Relaxed structures: Cu5Sn4 with Pb on 2 of 12 Sn sites

The cell and atoms relaxed within their starting symmetry. The learned potential PET-MAD chose the sites of any additives.

The crystal (Cu15Pb2Sn10), relaxed in r2SCAN:
{"group": "C2", "cell": {"a": 12.716, "b": 7.385, "c": 10.23, "beta": 90.46}, "sites": [["Cu", "2a", 0, 0.68, 0], ["Cu", "4c", 0.0061, 0.987, 0.8721], ["Cu", "4c", 0.0077, 0.004, 0.625], ["Cu", "4c", 0.164, 0.5457, 0.8736], ["Cu", "4c", 0.1699, 0.5255, 0.1265], ["Cu", "4c", 0.1702, 0.8575, 0.749], ["Cu", "4c", 0.1724, 0.5398, 0.625], ["Cu", "4c", 0.178, 0.5196, 0.3753], ["Pb", "2a", 0, 0.3184, 0], ["Pb", "2b", 0, 0.3482, 0.5], ["Sn", "4c", 0.0085, 0.6665, 0.2668], ["Sn", "4c", 0.1509, 0.1785, 0.25], ["Sn", "4c", 0.1642, 0.2144, 0.7507], ["Sn", "4c", 0.1684, 0.8564, 0.4807], ["Sn", "4c", 0.1788, 0.8656, 0.0181]]}
